Relaxed structures: BaCaCdAs2

In BaCaCdAs2, every Cd atom was replaced by Sn or Hg. Each began in the structure of BaCaCdAs2, and the atoms and the lattice relaxed within its symmetry.

BaCaCdAs2 (Cmc21), relaxed in PBEsol (GPAW):
{"group": "Cmc2_1", "cell": {"a": 4.423, "b": 17.61, "c": 7.068}, "sites": [["As", "4a", 0, 0.1674, 0.4699], ["As", "4a", 0, 0.4436, 0.4769], ["Ba", "4a", 0, 0.1984, 0.0019], ["Ca", "4a", 0, 0.0257, 0.6892], ["Cd", "4a", 0, 0.4054, 0.8589]]}

BaCaSnAs2 (Cmc21), relaxed in PBEsol (GPAW):
{"group": "Cmc2_1", "cell": {"a": 4.117, "b": 17.768, "c": 8.049}, "sites": [["As", "4a", 0, 0.1788, 0.5515], ["As", "4a", 0, 0.4712, 0.4331], ["Ba", "4a", 0, 0.1797, 0.9875], ["Ca", "4a", 0, 0.024, 0.6646], ["Sn", "4a", 0, 0.3793, 0.8603]]}

BaCaSnAs2 (Cmc21), relaxed in r2SCAN (VASP):
{"group": "Cmc2_1", "cell": {"a": 4.138, "b": 17.926, "c": 8.231}, "sites": [["As", "4a", 0, 0.1784, 0.5526], ["As", "4a", 0, 0.4728, 0.4298], ["Ba", "4a", 0, 0.1786, 0.9866], ["Ca", "4a", 0, 0.0237, 0.663], ["Sn", "4a", 0, 0.3785, 0.8649]]}

BaCaHgAs2 (Cmc21), relaxed in PBEsol (GPAW) (doubtful: two programs disagree under PBEsol):
{"group": "Cmc2_1", "cell": {"a": 4.425, "b": 17.621, "c": 7.064}, "sites": [["As", "4a", 0, 0.1685, 0.4769], ["As", "4a", 0, 0.4427, 0.4718], ["Ba", "4a", 0, 0.198, 0.0064], ["Ca", "4a", 0, 0.0246, 0.6862], ["Hg", "4a", 0, 0.4036, 0.8556]]}

BaCaHgAs2 (Cmc21), relaxed in r2SCAN (VASP) (doubtful: two programs disagree under PBEsol):
{"group": "Cmc2_1", "cell": {"a": 4.452, "b": 17.847, "c": 7.154}, "sites": [["As", "4a", 0, 0.168, 0.0235], ["As", "4a", 0, 0.4432, 0.0261], ["Ba", "4a", 0, 0.1976, 0.4945], ["Ca", "4a", 0, 0.0249, 0.8134], ["Hg", "4a", 0, 0.4031, 0.6457]]}
